Relaxed crystal structures

Ba3Ru2IrO9 (R-3m), relaxed in r2SCAN:
{"group": "R-3m", "cell": {"a": 5.766, "c": 21.775}, "sites": [["Ba", "3a", 0, 0, 0], ["Ba", "6c", 0, 0, 0.2185], ["Ru", "6c", 0, 0, 0.383], ["Ir", "3b", 0, 0, 0.5], ["O", "9e", 0.5, 0, 0], ["O", "18h", 0.1564, 0.8436, 0.5593]]}

Y2NiRuO6 (P21/c), relaxed in r2SCAN:
{"group": "P2_1/c", "cell": {"a": 5.226, "b": 5.743, "c": 9.158, "beta": 125.17}, "sites": [["Y", "4e", 0.2207, 0.0798, 0.7493], ["Ni", "2a", 0, 0, 0], ["Ru", "2d", 0.5, 0, 0.5], ["O", "4e", 0.1276, 0.191, 0.4437], ["O", "4e", 0.2611, 0.6945, 0.4404], ["O", "4e", 0.3748, 0.0423, 0.2548]]}
